Relaxed point defects in Bi2S3 (Pnma)

Each is one defect in a periodic cell, named by the atoms that it adds and removes. Nearby atoms may have rearranged, and its site needn't be the most stable one. Unless it was free, the lattice is the bulk crystal's, which may come from another functional.

One interstitial S atom (Bi24S37), loosely relaxed in r2SCAN+rVV10:
61
Lattice="0 0 11.0762 11.3613 0 0 0 11.9616 0" pbc="T T T"
Bi 7.548 2.667 0.038
Bi 7.499 6.961 0.266
Bi 7.472 10.761 0.263
S 1.436 3.03 0.624
S 1.42 7.071 0.63
S 1.368 11.026 0.653
S 5.261 2.95 1.386
S 5.124 6.881 1.394
S 5.081 10.862 1.37
Bi 0.175 4.986 1.9
Bi 0.125 9.009 1.928
S 8.111 0.736 1.972
Bi 0.159 1.055 1.968
S 8.904 3.59 2.106
S 8.075 8.892 2.101
S 8.25 5.486 2.53
S 2.443 1.07 3.406
S 2.497 5.024 3.432
S 2.411 9.032 3.395
Bi 5.886 0.947 3.494
Bi 5.778 8.944 3.613
Bi 5.754 4.952 3.685
S 10.837 7.055 4.135
S 10.796 11.052 4.105
S 10.945 3.061 4.234
S 7.057 2.928 4.874
S 7.065 10.899 4.875
S 6.989 7.002 4.968
Bi 1.953 3.057 5.246
Bi 1.857 7.051 5.192
Bi 1.833 11.031 5.172
Bi 9.585 1.104 5.917
Bi 9.586 5.093 5.901
Bi 9.54 9.058 5.892
S 4.311 0.872 6.11
S 4.245 8.857 6.146
S 4.334 4.873 6.18
S 0.593 1.05 7.018
S 0.6 5.072 6.994
S 0.572 9.06 6.951
Bi 5.486 10.863 7.402
Bi 5.543 2.864 7.452
Bi 5.535 6.904 7.5
S 8.967 3.079 7.689
S 8.96 7.06 7.68
S 8.938 11.032 7.675
S 3.254 2.894 8.909
S 3.226 6.858 8.929
S 3.204 10.853 8.932
Bi 11.266 3.077 9.149
Bi 11.228 11.013 9.108
Bi 11.265 7.06 9.154
S 6.17 0.772 9.526
S 6.266 4.89 9.575
S 6.199 8.818 9.602
S 10.027 1.091 10.43
S 10.028 5.116 10.46
S 9.97 9.042 10.458
Bi 3.819 0.835 10.702
Bi 3.905 4.836 10.715
Bi 3.795 8.799 10.737

One interstitial S atom (Bi24S37, charge +2), loosely relaxed in r2SCAN+rVV10:
61
Lattice="0 0 11.0762 11.3613 0 0 0 11.9616 0" pbc="T T T"
Bi 7.503 3.011 0.239
Bi 7.694 10.902 0.154
Bi 7.55 6.937 0.284
S 1.316 2.938 0.733
S 1.423 6.947 0.687
S 1.154 10.97 0.827
S 5.384 10.925 1.261
S 5.136 2.969 1.388
S 5.168 6.973 1.39
Bi 0.119 4.986 1.932
S 2.77 11.686 1.911
S 8.146 0.973 2.042
Bi 11.03 1.161 1.966
S 8.148 4.964 2.08
S 8.207 8.948 2.062
Bi 0.036 8.824 2.159
S 2.136 0.933 3.437
S 2.397 5.047 3.435
Bi 5.875 4.997 3.519
S 2.367 8.945 3.463
Bi 5.929 8.994 3.498
Bi 5.909 1.003 3.596
S 10.791 3.01 4.149
S 10.777 6.967 4.243
S 10.723 10.91 4.179
S 7.109 2.993 4.873
S 7.1 6.984 4.868
S 7.112 10.98 4.901
Bi 1.871 7.022 5.224
Bi 1.791 3.278 5.344
Bi 1.729 10.896 5.325
Bi 9.511 1.051 5.938
Bi 9.48 8.937 5.924
Bi 9.452 5.021 6.007
S 4.28 0.987 6.07
S 4.305 4.951 6.093
S 4.31 8.917 6.08
S 0.563 1.019 6.964
S 0.576 4.978 6.973
S 0.524 8.984 7.028
Bi 5.547 2.967 7.377
Bi 5.548 6.963 7.395
Bi 5.476 10.945 7.371
S 8.972 3.004 7.748
S 8.941 10.982 7.709
S 8.968 6.964 7.776
S 3.237 3.023 8.872
S 3.26 6.981 8.908
S 3.203 10.953 8.914
Bi 11.241 11.026 8.952
Bi 11.309 3.038 9.236
Bi 11.328 7.03 9.295
S 6.392 0.982 9.478
S 6.299 8.947 9.542
S 6.252 4.97 9.599
S 9.992 1.057 10.426
S 10.004 5.022 10.476
S 10.159 9.055 10.496
Bi 4.023 1.045 10.564
Bi 3.871 4.993 10.688
Bi 3.945 8.952 10.654

One interstitial S atom (Bi24S37, charge +4), loosely relaxed in r2SCAN+rVV10:
61
Lattice="0 0 11.0762 11.3613 0 0 0 11.9616 0" pbc="T T T"
Bi 7.66 2.98 0.214
Bi 7.509 7.008 0.288
Bi 7.514 10.913 0.277
S 1.095 2.936 0.747
S 1.347 6.931 0.748
S 1.347 10.978 0.754
S 5.381 2.976 1.356
S 5.151 6.96 1.43
S 5.156 10.976 1.419
Bi 0.094 8.957 1.945
Bi 11.106 0.845 2.041
Bi 11.096 5.106 2.011
S 8.223 0.966 2.083
S 8.216 4.986 2.085
S 8.155 8.967 2.095
S 2.617 2.982 2.158
S 2.408 1.264 3.286
S 2.404 4.699 3.261
S 2.405 8.978 3.426
Bi 5.884 8.978 3.538
Bi 5.948 1.003 3.603
Bi 5.937 4.99 3.612
S 10.827 6.928 4.129
S 10.78 2.988 4.184
S 10.832 11.003 4.163
S 7.126 2.999 4.942
S 7.116 7.007 4.922
S 7.12 10.95 4.929
Bi 1.822 7.146 5.307
Bi 1.83 10.796 5.315
Bi 1.69 2.994 5.542
Bi 9.474 0.983 5.899
Bi 9.468 5.046 5.895
Bi 9.419 8.997 5.97
S 4.281 0.937 6.071
S 4.282 4.988 6.069
S 4.276 8.943 6.12
S 0.657 8.965 6.871
S 0.551 1.012 6.988
S 0.557 5.006 6.966
Bi 5.451 2.966 7.403
Bi 5.526 6.95 7.418
Bi 5.525 10.951 7.415
S 8.918 3.01 7.692
S 9.048 7.017 7.722
S 9.055 10.949 7.726
S 3.184 2.987 8.923
Bi 11.178 3.018 8.946
S 3.246 6.969 8.947
S 3.242 10.961 8.945
Bi 0.004 7.001 9.331
Bi 0.014 10.973 9.338
S 6.305 0.999 9.557
S 6.306 4.959 9.56
S 6.253 8.958 9.623
S 10.073 1.022 10.448
S 10.024 5.036 10.44
S 10.017 8.995 10.468
Bi 3.959 4.997 10.647
Bi 3.96 0.964 10.651
Bi 3.891 8.962 10.748

One interstitial S atom (Bi24S37, charge +1, atomic moments summing to 0.7 μB), loosely relaxed in r2SCAN+rVV10:
61
Lattice="0 0 11.0762 11.3613 0 0 0 11.9616 0" pbc="T T T"
Bi 7.719 11.016 0.215
Bi 7.563 3.062 0.278
Bi 7.568 7.019 0.304
S 1.372 2.921 0.686
S 1.414 6.916 0.658
S 0.839 10.821 0.722
S 5.186 3.053 1.426
S 5.178 7.033 1.413
S 5.41 11.045 1.355
S 2.678 11.211 1.427
Bi 0.151 4.94 1.885
S 8.198 1.062 2.1
Bi 11.192 1.129 2.06
S 8.182 5.038 2.107
Bi 11.302 8.702 2.13
S 8.182 9.01 2.103
S 2.31 0.975 3.404
S 2.417 4.97 3.425
S 2.303 8.86 3.443
Bi 5.903 5.042 3.546
Bi 5.896 1.063 3.6
Bi 5.9 9.047 3.562
S 10.722 10.916 4.129
S 10.767 2.977 4.15
S 10.761 6.881 4.26
S 7.105 3.057 4.905
S 7.102 7.065 4.896
S 7.092 11.038 4.923
Bi 1.813 3.03 5.21
Bi 1.851 6.907 5.244
Bi 1.763 10.906 5.166
Bi 9.486 1.011 5.936
Bi 9.499 8.888 5.915
Bi 9.488 4.961 6.012
S 4.29 1.053 6.113
S 4.329 5.029 6.125
S 4.286 8.983 6.115
S 0.543 0.973 6.963
S 0.565 4.928 6.992
S 0.543 8.961 6.997
Bi 5.542 3.033 7.442
Bi 5.544 7.015 7.419
Bi 5.466 11.005 7.425
S 8.904 10.946 7.681
S 8.959 2.96 7.758
S 8.952 6.949 7.755
S 3.249 3.078 8.907
Bi 11.194 10.982 8.943
S 3.274 7.054 8.951
S 3.215 11.031 8.974
Bi 11.306 2.995 9.198
Bi 11.297 6.993 9.206
S 6.409 1.039 9.53
S 6.273 5.032 9.619
S 6.339 9.043 9.598
S 10.011 1.038 10.432
S 10.037 8.966 10.446
S 10.008 4.987 10.455
Bi 4.017 1.097 10.658
Bi 3.889 5.046 10.713
Bi 3.984 9.029 10.711

One interstitial S atom (Bi24S37, charge +3, atomic moments summing to 0.7 μB), loosely relaxed in r2SCAN+rVV10:
61
Lattice="0 0 11.0762 11.3613 0 0 0 11.9616 0" pbc="T T T"
Bi 7.688 10.894 0.205
Bi 7.502 3.004 0.264
Bi 7.556 6.918 0.293
S 1.321 2.944 0.702
S 1.413 6.967 0.707
S 1.039 10.949 0.76
S 5.394 10.917 1.341
S 5.14 2.966 1.412
S 5.174 6.964 1.404
Bi 10.987 1.17 1.948
Bi 0.127 4.977 1.928
S 2.673 11.496 1.858
S 8.168 0.984 2.072
S 8.159 4.96 2.094
S 8.222 8.925 2.085
Bi 11.333 8.799 2.169
S 2.274 0.92 3.253
S 2.415 5.036 3.423
S 2.357 8.963 3.434
Bi 5.885 4.996 3.539
Bi 5.938 8.984 3.527
Bi 5.904 0.997 3.644
S 10.811 2.999 4.122
S 10.745 10.963 4.12
S 10.803 6.978 4.204
S 7.114 2.997 4.903
S 7.106 6.968 4.906
S 7.113 10.965 4.924
Bi 1.893 7 5.206
Bi 1.714 10.889 5.32
Bi 1.795 3.271 5.351
Bi 9.505 1.087 5.914
Bi 9.478 8.974 5.894
Bi 9.447 5.038 5.989
S 4.273 0.988 6.073
S 4.298 4.941 6.123
S 4.289 8.919 6.101
S 0.565 1.032 6.948
S 0.601 4.987 6.935
S 0.559 9.037 6.963
Bi 5.552 2.963 7.397
Bi 5.538 6.961 7.416
Bi 5.457 10.942 7.401
S 8.977 3.03 7.731
S 9.036 7.003 7.734
S 8.922 10.996 7.677
S 3.242 2.999 8.907
S 3.261 6.982 8.938
Bi 11.207 11.045 8.919
S 3.193 10.967 8.951
Bi 11.315 3.05 9.227
Bi 0.011 7.041 9.327
S 6.353 0.965 9.545
S 6.255 4.964 9.613
S 6.309 8.959 9.564
S 9.97 1.086 10.399
S 10.015 5.055 10.452
S 10.146 9.06 10.467
Bi 3.99 1.052 10.596
Bi 3.882 4.989 10.724
Bi 3.964 8.943 10.679
